Relaxed structures from a DFT study of an adlayer of Al(CH3) on Mo(111)

They can include metastable forms and reference structures, such as a clean host or a free molecule. Learned potentials proposed many of the starting structures, and made any amorphous part.

A slab (Al5C5H15Mo84), relaxed in rev-vdW-DF2 with the first 42 atoms held:
109
Lattice="11.7814 0 0 -5.8907 10.203 0 0 0 30" pbc="T T F"
Mo 9.257 0.486 6
Mo 1.683 1.943 6
Mo 5.891 3.401 6
Mo -1.683 4.859 6
Mo 2.525 6.316 6
Mo 6.732 7.774 6
Mo -0.841 9.231 6
Mo 6.732 0.972 6.909
Mo -0.841 2.429 6.909
Mo 3.366 3.887 6.909
Mo 7.574 5.344 6.909
Mo 0 6.802 6.909
Mo 4.208 8.26 6.909
Mo -3.366 9.717 6.909
Mo 0 0 7.818
Mo 4.208 1.458 7.818
Mo 8.415 2.915 7.818
Mo 0.842 4.373 7.818
Mo 5.049 5.83 7.818
Mo -2.525 7.288 7.818
Mo 1.683 8.745 7.818
Mo 9.257 0.486 8.727
Mo 1.683 1.943 8.727
Mo 5.891 3.401 8.727
Mo -1.683 4.859 8.727
Mo 2.525 6.316 8.727
Mo 6.732 7.774 8.727
Mo -0.841 9.231 8.727
Mo 6.732 0.972 9.636
Mo -0.841 2.429 9.636
Mo 3.366 3.887 9.636
Mo 7.574 5.344 9.636
Mo 0 6.802 9.636
Mo 4.208 8.26 9.636
Mo -3.366 9.717 9.636
Mo 0 0 10.545
Mo 4.208 1.458 10.545
Mo 8.415 2.915 10.545
Mo 0.842 4.373 10.545
Mo 5.049 5.83 10.545
Mo -2.525 7.288 10.545
Mo 1.683 8.745 10.545
Mo 9.249 0.483 11.458
Mo 1.683 1.942 11.457
Mo 5.891 3.405 11.46
Mo -1.676 4.858 11.459
Mo 2.525 6.315 11.484
Mo 6.729 7.773 11.459
Mo -0.836 9.23 11.476
Mo 6.727 0.962 12.372
Mo -0.841 2.433 12.375
Mo 3.363 3.89 12.37
Mo 7.571 5.339 12.37
Mo 0.006 6.81 12.386
Mo 4.196 8.243 12.374
Mo -3.354 9.711 12.369
Mo 11.764 0.002 13.288
Mo 4.221 1.443 13.284
Mo 8.419 2.925 13.308
Mo 0.853 4.372 13.305
Mo 5.037 5.826 13.307
Mo -2.524 7.29 13.285
Mo 1.671 8.733 13.309
Mo 9.222 0.464 14.096
Mo 1.69 1.954 14.104
Mo 5.865 3.4 14.116
Mo -1.67 4.872 14.123
Mo 6.724 7.747 14.109
Mo -0.831 9.228 14.239
Mo 2.517 6.328 14.25
Mo 6.719 0.969 15.129
Mo 3.353 3.826 15.103
Mo -0.032 6.804 15.07
Mo 4.19 8.244 15.124
Mo -3.394 9.721 15.062
Mo -0.817 2.45 15.183
Mo 7.567 5.385 15.16
Mo 8.418 2.928 15.802
Mo 5.866 10.201 15.778
Mo 4.201 1.446 15.908
Mo 0.879 4.362 15.921
Mo 5.046 5.833 15.923
Mo -2.525 7.309 15.895
Mo 1.655 8.741 15.92
Al 9.21 0.463 16.733
Al 1.731 1.841 16.751
Al 5.962 3.485 16.755
Al -1.614 4.768 16.765
Al 6.803 7.855 16.756
H 4.099 0.448 18.016
H 1.015 5.258 18.014
H 4.174 5.52 18.008
C 3.34 1.264 18.099
C 5.066 4.854 18.13
C -3.323 7.699 18.132
H -2.283 8.104 18.058
C 2.162 9.309 18.062
C -0.021 4.857 18.16
H 2.452 8.256 18.26
H 1.088 9.468 18.291
H 2.526 0.768 18.666
H 3.742 2.058 18.745
H 4.629 4.002 18.685
H -0.508 5.69 18.703
H -3.297 6.777 18.731
H -3.832 8.476 18.733
H 0.029 3.99 18.831
H 5.791 5.345 18.794
H 2.705 9.897 18.829

A slab (Al7C7H21Mo84), relaxed in rev-vdW-DF2 with the first 42 atoms held:
119
Lattice="11.7814 0 0 -5.8907 10.203 0 0 0 30" pbc="T T F"
Mo 9.257 0.486 6
Mo 1.683 1.943 6
Mo 5.891 3.401 6
Mo -1.683 4.859 6
Mo 2.525 6.316 6
Mo 6.732 7.774 6
Mo -0.841 9.231 6
Mo 6.732 0.972 6.909
Mo -0.841 2.429 6.909
Mo 3.366 3.887 6.909
Mo 7.574 5.344 6.909
Mo 0 6.802 6.909
Mo 4.208 8.26 6.909
Mo -3.366 9.717 6.909
Mo 0 0 7.818
Mo 4.208 1.458 7.818
Mo 8.415 2.915 7.818
Mo 0.842 4.373 7.818
Mo 5.049 5.83 7.818
Mo -2.525 7.288 7.818
Mo 1.683 8.745 7.818
Mo 9.257 0.486 8.727
Mo 1.683 1.943 8.727
Mo 5.891 3.401 8.727
Mo -1.683 4.859 8.727
Mo 2.525 6.316 8.727
Mo 6.732 7.774 8.727
Mo -0.841 9.231 8.727
Mo 6.732 0.972 9.636
Mo -0.841 2.429 9.636
Mo 3.366 3.887 9.636
Mo 7.574 5.344 9.636
Mo 0 6.802 9.636
Mo 4.208 8.26 9.636
Mo -3.366 9.717 9.636
Mo 0 0 10.545
Mo 4.208 1.458 10.545
Mo 8.415 2.915 10.545
Mo 0.842 4.373 10.545
Mo 5.049 5.83 10.545
Mo -2.525 7.288 10.545
Mo 1.683 8.745 10.545
Mo 9.256 0.486 11.461
Mo 1.682 1.944 11.461
Mo 5.89 3.401 11.461
Mo -1.684 4.859 11.461
Mo 2.524 6.316 11.461
Mo 6.731 7.774 11.461
Mo -0.842 9.232 11.461
Mo 6.732 0.967 12.377
Mo -0.842 2.425 12.377
Mo 3.366 3.882 12.377
Mo 7.574 5.34 12.377
Mo 0 6.797 12.377
Mo 4.208 8.255 12.377
Mo -3.366 9.713 12.377
Mo 4.202 1.456 13.323
Mo 8.409 2.913 13.323
Mo 0.835 4.371 13.322
Mo 5.043 5.828 13.322
Mo -2.531 7.286 13.323
Mo 1.677 8.743 13.323
Mo 5.885 10.201 13.323
Mo 9.25 0.483 14.187
Mo 1.676 1.941 14.187
Mo 5.883 3.399 14.187
Mo -1.691 4.856 14.187
Mo 2.517 6.314 14.187
Mo 6.725 7.771 14.187
Mo -0.849 9.229 14.187
Mo 6.718 0.969 15.178
Mo -0.856 2.426 15.179
Mo 3.351 3.884 15.179
Mo 7.559 5.342 15.18
Mo -0.015 6.799 15.179
Mo 4.193 8.257 15.177
Mo -3.381 9.714 15.177
Mo 11.768 0.005 15.793
Mo 4.194 1.462 15.793
Mo 8.402 2.92 15.792
Mo 0.828 4.378 15.791
Mo 5.035 5.835 15.791
Mo -2.538 7.293 15.792
Mo 1.67 8.75 15.792
Al 9.242 0.48 16.919
Al 1.669 1.94 16.919
Al 5.877 3.397 16.919
Al -1.696 4.853 16.92
Al 2.511 6.308 16.919
Al 6.719 7.764 16.919
Al -0.854 9.224 16.919
C 9.266 0.524 18.912
C 1.692 1.971 18.912
C 5.892 3.434 18.912
C -1.683 4.896 18.912
C 2.528 6.365 18.912
C 6.73 7.829 18.911
C -0.845 9.278 18.912
H 10.266 0.806 19.277
H 1.436 0.977 19.311
H 8.535 1.258 19.287
H 2.692 2.252 19.278
H 5.633 2.442 19.313
H 0.961 2.702 19.292
H 6.891 3.714 19.282
H -1.937 3.904 19.316
H 5.161 4.167 19.287
H -0.686 5.182 19.282
H 2.274 5.375 19.322
H -2.419 5.626 19.285
H 3.526 6.653 19.278
H 6.466 6.843 19.324
H 1.794 7.097 19.281
H -4.052 8.11 19.28
H -1.108 8.29 19.319
H 6.001 8.569 19.276
H 0.153 9.559 19.282
H 3.118 9.736 19.317
H -1.576 10.015 19.279

A slab (Al7C7H21Mo84), relaxed in rev-vdW-DF2 with the first 42 atoms held:
119
Lattice="11.7814 0 0 -5.8907 10.203 0 0 0 30" pbc="T T F"
Mo 9.257 0.486 6
Mo 1.683 1.943 6
Mo 5.891 3.401 6
Mo -1.683 4.859 6
Mo 2.525 6.316 6
Mo 6.732 7.774 6
Mo -0.841 9.231 6
Mo 6.732 0.972 6.909
Mo -0.841 2.429 6.909
Mo 3.366 3.887 6.909
Mo 7.574 5.344 6.909
Mo 0 6.802 6.909
Mo 4.208 8.26 6.909
Mo -3.366 9.717 6.909
Mo 0 0 7.818
Mo 4.208 1.458 7.818
Mo 8.415 2.915 7.818
Mo 0.842 4.373 7.818
Mo 5.049 5.83 7.818
Mo -2.525 7.288 7.818
Mo 1.683 8.745 7.818
Mo 9.257 0.486 8.727
Mo 1.683 1.943 8.727
Mo 5.891 3.401 8.727
Mo -1.683 4.859 8.727
Mo 2.525 6.316 8.727
Mo 6.732 7.774 8.727
Mo -0.841 9.231 8.727
Mo 6.732 0.972 9.636
Mo -0.841 2.429 9.636
Mo 3.366 3.887 9.636
Mo 7.574 5.344 9.636
Mo 0 6.802 9.636
Mo 4.208 8.26 9.636
Mo -3.366 9.717 9.636
Mo 0 0 10.545
Mo 4.208 1.458 10.545
Mo 8.415 2.915 10.545
Mo 0.842 4.373 10.545
Mo 5.049 5.83 10.545
Mo -2.525 7.288 10.545
Mo 1.683 8.745 10.545
Mo 9.256 0.486 11.47
Mo 1.683 1.939 11.462
Mo 5.892 3.398 11.464
Mo -1.686 4.859 11.463
Mo 2.524 6.317 11.461
Mo 6.737 7.777 11.465
Mo -0.842 9.23 11.475
Mo 6.731 0.971 12.384
Mo -0.845 2.426 12.379
Mo 3.361 3.882 12.367
Mo 7.579 5.334 12.368
Mo -0.005 6.804 12.376
Mo 4.207 8.263 12.368
Mo -3.362 9.711 12.377
Mo -0.005 0.013 13.313
Mo 4.202 1.451 13.306
Mo 8.419 2.909 13.316
Mo 0.824 4.363 13.29
Mo 5.05 5.829 13.282
Mo -2.518 7.281 13.313
Mo 1.677 8.75 13.306
Mo 9.263 0.506 14.118
Mo 1.655 1.927 14.118
Mo 5.877 3.411 14.119
Mo -1.703 4.833 14.117
Mo 2.528 6.32 14.116
Mo 6.729 7.763 14.114
Mo -0.84 9.223 14.172
Mo 3.372 3.889 15.132
Mo 7.536 5.361 15.148
Mo 4.203 8.25 15.109
Mo -3.356 9.682 15.148
Mo 6.696 0.974 15.16
Mo 0.028 6.846 15.18
Mo -0.861 2.407 15.349
Mo 0.84 4.391 15.754
Mo 4.174 1.495 15.914
Mo 8.392 2.921 15.942
Mo 5.033 5.846 15.936
Mo -2.552 7.253 15.918
Mo 1.745 8.738 15.93
Mo -5.882 10.188 15.933
Al 9.232 0.486 16.761
Al 1.678 2.046 16.779
Al 5.942 3.379 16.751
Al -1.608 4.875 16.774
Al 2.52 6.188 16.79
Al 6.721 7.829 16.754
Al -0.837 9.25 16.865
H 4.109 1.507 18.174
H 8.38 2.983 18.196
H 5.056 5.969 18.157
H -2.585 7.157 18.172
H 1.86 8.684 18.196
H -5.87 10.182 18.197
C 3.017 1.731 18.285
C 7.275 3.171 18.287
C 3.937 6.044 18.273
C -2.156 6.127 18.287
C 6.264 9.119 18.278
C 2.506 9.595 18.275
H 7.813 0.099 18.882
H 2.625 0.899 18.89
H 6.899 2.33 18.891
H 2.987 2.663 18.872
H 7.199 4.105 18.866
H 3.649 5.161 18.863
H -2.917 5.587 18.871
H -1.247 6.264 18.89
H 3.8 6.952 18.883
H 5.494 8.617 18.885
H -4.583 9.184 18.859
C -0.825 9.231 18.876
H 3.376 9.25 18.857
H -0.231 8.389 19.262
H -1.85 9.133 19.268
H -0.399 10.164 19.277

A slab (Al7C7H21Mo84), relaxed in rev-vdW-DF2 with the first 42 atoms held:
119
Lattice="11.7814 0 0 -5.8907 10.203 0 0 0 30" pbc="T T F"
Mo 9.257 0.486 6
Mo 1.683 1.943 6
Mo 5.891 3.401 6
Mo -1.683 4.859 6
Mo 2.525 6.316 6
Mo 6.732 7.774 6
Mo -0.841 9.231 6
Mo 6.732 0.972 6.909
Mo -0.841 2.429 6.909
Mo 3.366 3.887 6.909
Mo 7.574 5.344 6.909
Mo 0 6.802 6.909
Mo 4.208 8.26 6.909
Mo -3.366 9.717 6.909
Mo 0 0 7.818
Mo 4.208 1.458 7.818
Mo 8.415 2.915 7.818
Mo 0.842 4.373 7.818
Mo 5.049 5.83 7.818
Mo -2.525 7.288 7.818
Mo 1.683 8.745 7.818
Mo 9.257 0.486 8.727
Mo 1.683 1.943 8.727
Mo 5.891 3.401 8.727
Mo -1.683 4.859 8.727
Mo 2.525 6.316 8.727
Mo 6.732 7.774 8.727
Mo -0.841 9.231 8.727
Mo 6.732 0.972 9.636
Mo -0.841 2.429 9.636
Mo 3.366 3.887 9.636
Mo 7.574 5.344 9.636
Mo 0 6.802 9.636
Mo 4.208 8.26 9.636
Mo -3.366 9.717 9.636
Mo 0 0 10.545
Mo 4.208 1.458 10.545
Mo 8.415 2.915 10.545
Mo 0.842 4.373 10.545
Mo 5.049 5.83 10.545
Mo -2.525 7.288 10.545
Mo 1.683 8.745 10.545
Mo 9.256 0.486 11.461
Mo 1.682 1.944 11.461
Mo 5.89 3.401 11.461
Mo -1.684 4.859 11.461
Mo 2.524 6.316 11.461
Mo 6.731 7.774 11.461
Mo -0.843 9.232 11.461
Mo 6.732 0.967 12.377
Mo -0.842 2.425 12.377
Mo 3.366 3.882 12.377
Mo 7.574 5.34 12.377
Mo 0 6.797 12.377
Mo 4.207 8.255 12.377
Mo -3.366 9.712 12.377
Mo 4.201 1.456 13.323
Mo 8.409 2.913 13.322
Mo 0.835 4.371 13.323
Mo 5.043 5.828 13.323
Mo -2.531 7.286 13.323
Mo 1.677 8.744 13.323
Mo 5.884 10.201 13.323
Mo 9.249 0.483 14.187
Mo 1.675 1.941 14.187
Mo 5.883 3.399 14.187
Mo -1.691 4.856 14.187
Mo 2.517 6.314 14.187
Mo 6.725 7.771 14.187
Mo -0.85 9.229 14.187
Mo 6.716 0.969 15.179
Mo -0.857 2.427 15.18
Mo 3.351 3.884 15.177
Mo 7.558 5.342 15.178
Mo -0.015 6.799 15.178
Mo 4.193 8.256 15.179
Mo -3.381 9.714 15.178
Mo 11.767 0.005 15.791
Mo 4.193 1.462 15.792
Mo 8.401 2.92 15.791
Mo 0.828 4.378 15.792
Mo 5.035 5.835 15.792
Mo -2.539 7.293 15.793
Mo 1.669 8.75 15.791
Al 9.243 0.48 16.92
Al 1.666 1.937 16.919
Al 5.878 3.393 16.919
Al -1.696 4.849 16.919
Al 2.511 6.311 16.919
Al 6.716 7.768 16.919
Al -0.854 9.227 16.919
C 9.253 0.521 18.912
C 1.687 1.981 18.912
C 5.884 3.443 18.912
C -1.688 4.903 18.912
C 2.522 6.351 18.912
C 6.735 7.814 18.912
C -0.845 9.267 18.912
H 10.238 0.843 19.284
H 1.429 0.989 19.315
H 8.49 1.223 19.285
H 2.686 2.262 19.279
H 5.624 2.452 19.317
H 0.956 2.714 19.286
H 6.881 3.726 19.284
H -1.96 3.916 19.318
H 5.149 4.176 19.28
H -0.687 5.174 19.283
H 2.267 5.357 19.313
H -2.413 5.647 19.279
H 3.518 6.636 19.284
H 6.469 6.824 19.317
H 1.785 7.08 19.284
H -4.046 8.088 19.28
H -1.116 8.278 19.314
H 6.008 8.553 19.284
H 0.155 9.536 19.284
H 3.144 9.722 19.314
H -1.57 10.008 19.284

A slab (Al7C7H21Mo84), relaxed in rev-vdW-DF2 with the first 42 atoms held:
119
Lattice="11.7814 0 0 -5.8907 10.203 0 0 0 30" pbc="T T F"
Mo 9.257 0.486 6
Mo 1.683 1.943 6
Mo 5.891 3.401 6
Mo -1.683 4.859 6
Mo 2.525 6.316 6
Mo 6.732 7.774 6
Mo -0.841 9.231 6
Mo 6.732 0.972 6.909
Mo -0.841 2.429 6.909
Mo 3.366 3.887 6.909
Mo 7.574 5.344 6.909
Mo 0 6.802 6.909
Mo 4.208 8.26 6.909
Mo -3.366 9.717 6.909
Mo 0 0 7.818
Mo 4.208 1.458 7.818
Mo 8.415 2.915 7.818
Mo 0.842 4.373 7.818
Mo 5.049 5.83 7.818
Mo -2.525 7.288 7.818
Mo 1.683 8.745 7.818
Mo 9.257 0.486 8.727
Mo 1.683 1.943 8.727
Mo 5.891 3.401 8.727
Mo -1.683 4.859 8.727
Mo 2.525 6.316 8.727
Mo 6.732 7.774 8.727
Mo -0.841 9.231 8.727
Mo 6.732 0.972 9.636
Mo -0.841 2.429 9.636
Mo 3.366 3.887 9.636
Mo 7.574 5.344 9.636
Mo 0 6.802 9.636
Mo 4.208 8.26 9.636
Mo -3.366 9.717 9.636
Mo 0 0 10.545
Mo 4.208 1.458 10.545
Mo 8.415 2.915 10.545
Mo 0.842 4.373 10.545
Mo 5.049 5.83 10.545
Mo -2.525 7.288 10.545
Mo 1.683 8.745 10.545
Mo 9.259 0.489 11.461
Mo 1.681 1.944 11.47
Mo 5.896 3.403 11.467
Mo -1.681 4.857 11.477
Mo 2.527 6.311 11.457
Mo 6.734 7.774 11.469
Mo -0.847 9.227 11.459
Mo 6.733 0.981 12.37
Mo -0.847 2.426 12.377
Mo 3.372 3.884 12.371
Mo 7.582 5.341 12.39
Mo -0.015 6.798 12.373
Mo 4.214 8.253 12.365
Mo -3.366 9.71 12.372
Mo 4.203 1.457 13.297
Mo 8.408 2.932 13.322
Mo 0.829 4.366 13.313
Mo 5.068 5.825 13.309
Mo -2.543 7.273 13.319
Mo 1.678 8.744 13.278
Mo -5.89 10.2 13.307
Mo 9.262 0.496 14.114
Mo 5.898 3.414 14.127
Mo 2.546 6.318 14.108
Mo 6.727 7.752 14.127
Mo -0.864 9.227 14.118
Mo 1.684 1.916 14.162
Mo -1.723 4.868 14.187
Mo 6.72 0.964 15.138
Mo 3.351 3.883 15.13
Mo 4.198 8.264 15.139
Mo -0.843 2.394 15.166
Mo -0.002 6.801 15.153
Mo -3.353 9.735 15.154
Mo 7.573 5.347 15.333
Mo 0.862 4.397 15.768
Mo 1.681 8.747 15.767
Mo 4.221 1.444 15.908
Mo 5.849 10.181 15.92
Mo 8.406 2.886 15.957
Mo 5.006 5.827 15.959
Mo -2.536 7.343 15.969
Al 9.162 0.479 16.773
Al 5.843 3.381 16.762
Al 2.512 6.345 16.782
Al 6.705 7.805 16.768
Al -0.774 9.161 16.779
Al 1.645 1.983 16.865
Al -1.672 4.856 16.887
H 4.274 1.431 18.163
H 8.378 2.894 18.201
H 5.025 5.802 18.182
H -2.628 7.425 18.185
H 5.851 10.133 18.188
C 8.72 1.824 18.262
C 4.964 2.308 18.27
C 3.927 6.045 18.253
C -1.81 8.195 18.265
C 6.239 9.088 18.292
H 7.93 1.313 18.835
H 3.509 5.215 18.845
H 3.884 6.973 18.844
H -2.284 9.016 18.828
H 5.804 1.912 18.862
H 9.64 1.873 18.865
C 1.57 2.132 18.865
H 4.396 3.032 18.873
C -1.267 4.831 18.851
H -1.038 7.716 18.884
H 5.465 8.577 18.885
H -4.625 9.195 18.892
H -0.447 5.524 19.09
H 0.537 1.981 19.214
H 1.886 3.138 19.185
H -0.968 3.826 19.179
H 2.213 1.391 19.367
H -2.16 5.135 19.423

A slab (Al8C8H24Mo84), relaxed in rev-vdW-DF2 with the first 42 atoms held:
124
Lattice="11.7814 0 0 -5.8907 10.203 0 0 0 30" pbc="T T F"
Mo 9.257 0.486 6
Mo 1.683 1.943 6
Mo 5.891 3.401 6
Mo -1.683 4.859 6
Mo 2.525 6.316 6
Mo 6.732 7.774 6
Mo -0.841 9.231 6
Mo 6.732 0.972 6.909
Mo -0.841 2.429 6.909
Mo 3.366 3.887 6.909
Mo 7.574 5.344 6.909
Mo 0 6.802 6.909
Mo 4.208 8.26 6.909
Mo -3.366 9.717 6.909
Mo 0 0 7.818
Mo 4.208 1.458 7.818
Mo 8.415 2.915 7.818
Mo 0.842 4.373 7.818
Mo 5.049 5.83 7.818
Mo -2.525 7.288 7.818
Mo 1.683 8.745 7.818
Mo 9.257 0.486 8.727
Mo 1.683 1.943 8.727
Mo 5.891 3.401 8.727
Mo -1.683 4.859 8.727
Mo 2.525 6.316 8.727
Mo 6.732 7.774 8.727
Mo -0.841 9.231 8.727
Mo 6.732 0.972 9.636
Mo -0.841 2.429 9.636
Mo 3.366 3.887 9.636
Mo 7.574 5.344 9.636
Mo 0 6.802 9.636
Mo 4.208 8.26 9.636
Mo -3.366 9.717 9.636
Mo 0 0 10.545
Mo 4.208 1.458 10.545
Mo 8.415 2.915 10.545
Mo 0.842 4.373 10.545
Mo 5.049 5.83 10.545
Mo -2.525 7.288 10.545
Mo 1.683 8.745 10.545
Mo 9.25 0.488 11.471
Mo 1.683 1.949 11.451
Mo 5.896 3.403 11.472
Mo -1.682 4.853 11.471
Mo 2.524 6.316 11.472
Mo 6.727 7.77 11.451
Mo -0.837 9.226 11.453
Mo -3.369 9.714 12.34
Mo 6.735 0.963 12.378
Mo -0.841 2.433 12.377
Mo 3.362 3.89 12.383
Mo 7.567 5.341 12.376
Mo 0.008 6.799 12.383
Mo 4.203 8.25 12.382
Mo 4.204 1.469 13.293
Mo 8.411 2.915 13.335
Mo 0.843 4.384 13.32
Mo 5.03 5.825 13.315
Mo -2.518 7.275 13.294
Mo 1.687 8.731 13.32
Mo 5.872 10.195 13.293
Mo 1.666 1.955 14.095
Mo 6.717 7.755 14.098
Mo -0.83 9.23 14.096
Mo 9.255 0.458 14.183
Mo 5.855 3.404 14.181
Mo -1.666 4.876 14.184
Mo 2.521 6.312 14.188
Mo -3.372 9.712 15.023
Mo 6.719 0.962 15.147
Mo -0.841 2.425 15.149
Mo 7.559 5.35 15.146
Mo 3.365 3.904 15.21
Mo 0.004 6.789 15.206
Mo 4.184 8.252 15.205
Mo 4.13 1.397 15.807
Mo 8.403 2.918 15.784
Mo -2.557 7.373 15.803
Mo -5.818 10.183 15.804
Mo 0.823 4.337 15.956
Mo 5.081 5.842 15.961
Mo 1.643 8.771 15.958
Al 1.659 2.002 16.795
Al 6.681 7.742 16.794
Al -0.799 9.216 16.793
Al 9.394 0.51 16.887
Al 5.828 3.255 16.891
Al -1.797 4.973 16.889
Al 2.518 6.313 16.898
Al -3.374 9.728 17.724
C 1.055 3.365 18.239
H 0.689 4.418 18.229
H 5.072 5.696 18.224
C 5.8 6.542 18.24
H 1.775 8.826 18.23
C 0.683 9.052 18.239
H 0.263 2.804 18.758
H 6.677 6.137 18.766
H 0.604 10.019 18.758
C 9.411 0.73 18.876
C 5.985 3.139 18.883
H 1.958 3.399 18.868
C -1.982 4.907 18.881
C 2.518 6.318 18.909
H 5.313 7.307 18.865
H 0.249 8.258 18.866
H 10.338 1.248 19.168
H 8.555 1.321 19.238
H 5.979 2.079 19.179
H -2.901 5.441 19.171
H 6.915 3.597 19.255
H -2.049 3.874 19.258
H 3.052 5.44 19.304
H 1.489 6.294 19.3
H 3.01 7.221 19.302
H 5.133 3.633 19.377
H -1.131 5.402 19.375
H 3.506 9.954 19.383
C -3.366 9.714 19.712
H 3.227 0.263 20.103
H -3.062 8.727 20.093
H -4.368 9.941 20.107

A slab (Al8C8H24Mo84), relaxed in rev-vdW-DF2 with the first 42 atoms held:
124
Lattice="11.7814 0 0 -5.8907 10.203 0 0 0 30" pbc="T T F"
Mo 9.257 0.486 6
Mo 1.683 1.943 6
Mo 5.891 3.401 6
Mo -1.683 4.859 6
Mo 2.525 6.316 6
Mo 6.732 7.774 6
Mo -0.841 9.231 6
Mo 6.732 0.972 6.909
Mo -0.841 2.429 6.909
Mo 3.366 3.887 6.909
Mo 7.574 5.344 6.909
Mo 0 6.802 6.909
Mo 4.208 8.26 6.909
Mo -3.366 9.717 6.909
Mo 0 0 7.818
Mo 4.208 1.458 7.818
Mo 8.415 2.915 7.818
Mo 0.842 4.373 7.818
Mo 5.049 5.83 7.818
Mo -2.525 7.288 7.818
Mo 1.683 8.745 7.818
Mo 9.257 0.486 8.727
Mo 1.683 1.943 8.727
Mo 5.891 3.401 8.727
Mo -1.683 4.859 8.727
Mo 2.525 6.316 8.727
Mo 6.732 7.774 8.727
Mo -0.841 9.231 8.727
Mo 6.732 0.972 9.636
Mo -0.841 2.429 9.636
Mo 3.366 3.887 9.636
Mo 7.574 5.344 9.636
Mo 0 6.802 9.636
Mo 4.208 8.26 9.636
Mo -3.366 9.717 9.636
Mo 0 0 10.545
Mo 4.208 1.458 10.545
Mo 8.415 2.915 10.545
Mo 0.842 4.373 10.545
Mo 5.049 5.83 10.545
Mo -2.525 7.288 10.545
Mo 1.683 8.745 10.545
Mo 9.257 0.482 11.458
Mo 1.687 1.939 11.459
Mo 5.888 3.4 11.474
Mo -1.687 4.862 11.455
Mo 2.524 6.317 11.463
Mo 6.734 7.773 11.464
Mo -0.842 9.232 11.474
Mo -0.845 2.428 12.344
Mo 6.73 0.969 12.388
Mo 3.371 3.88 12.378
Mo 7.57 5.344 12.378
Mo -0.009 6.807 12.379
Mo 4.204 8.252 12.369
Mo -3.356 9.715 12.378
Mo 4.215 1.453 13.318
Mo 8.402 2.916 13.304
Mo 0.83 4.381 13.287
Mo 5.048 5.823 13.3
Mo -2.525 7.291 13.314
Mo 1.669 8.746 13.31
Mo -5.88 10.185 13.299
Mo 9.267 0.467 14.103
Mo 1.671 1.931 14.106
Mo -1.704 4.88 14.095
Mo 2.5 6.304 14.125
Mo 6.732 7.774 14.127
Mo 5.885 3.41 14.188
Mo -0.831 9.227 14.181
Mo -0.832 2.387 15.044
Mo 3.344 3.88 15.134
Mo 4.199 8.242 15.11
Mo 6.714 0.986 15.194
Mo 7.538 5.351 15.204
Mo 0.01 6.833 15.214
Mo -3.35 9.713 15.158
Mo 8.499 2.925 15.805
Mo 0.751 4.346 15.813
Mo -0.016 0.046 15.933
Mo 4.169 1.486 15.94
Mo 4.989 5.856 15.938
Mo -2.553 7.291 15.937
Mo 1.744 8.728 15.94
Al 6.668 7.83 16.749
Al 9.155 0.502 16.778
Al 1.726 2.029 16.779
Al -1.736 4.97 16.801
Al 2.468 6.137 16.785
Al 6.055 3.386 16.898
Al -0.812 9.247 16.885
Al -0.896 2.548 17.717
H 4.236 1.508 18.23
C 3.143 1.724 18.247
H 5.017 5.949 18.162
C -2.318 6.358 18.246
H -2.71 7.403 18.213
H 1.857 8.562 18.207
C 2.497 9.477 18.248
H -5.783 10.057 18.24
C 3.898 6.021 18.254
C 6.333 8.994 18.361
H 2.709 0.904 18.84
H 3.058 2.666 18.812
H 3.61 5.139 18.846
H -3.093 5.782 18.775
H 3.409 9.149 18.772
C 6.169 3.42 18.9
H -1.411 6.419 18.867
H 3.75 6.929 18.86
H -4.503 9.06 18.923
C -0.78 9.261 18.896
H 1.943 10.18 18.888
H 5.564 8.52 18.99
H 6.668 2.498 19.239
H 6.793 4.273 19.213
H -0.216 8.401 19.288
H -1.8 9.212 19.308
H -0.308 10.18 19.274
H 5.2 3.497 19.412
C -0.866 2.38 19.7
H -0.588 1.365 20.026
H 9.921 2.61 20.114
H -0.143 3.087 20.132
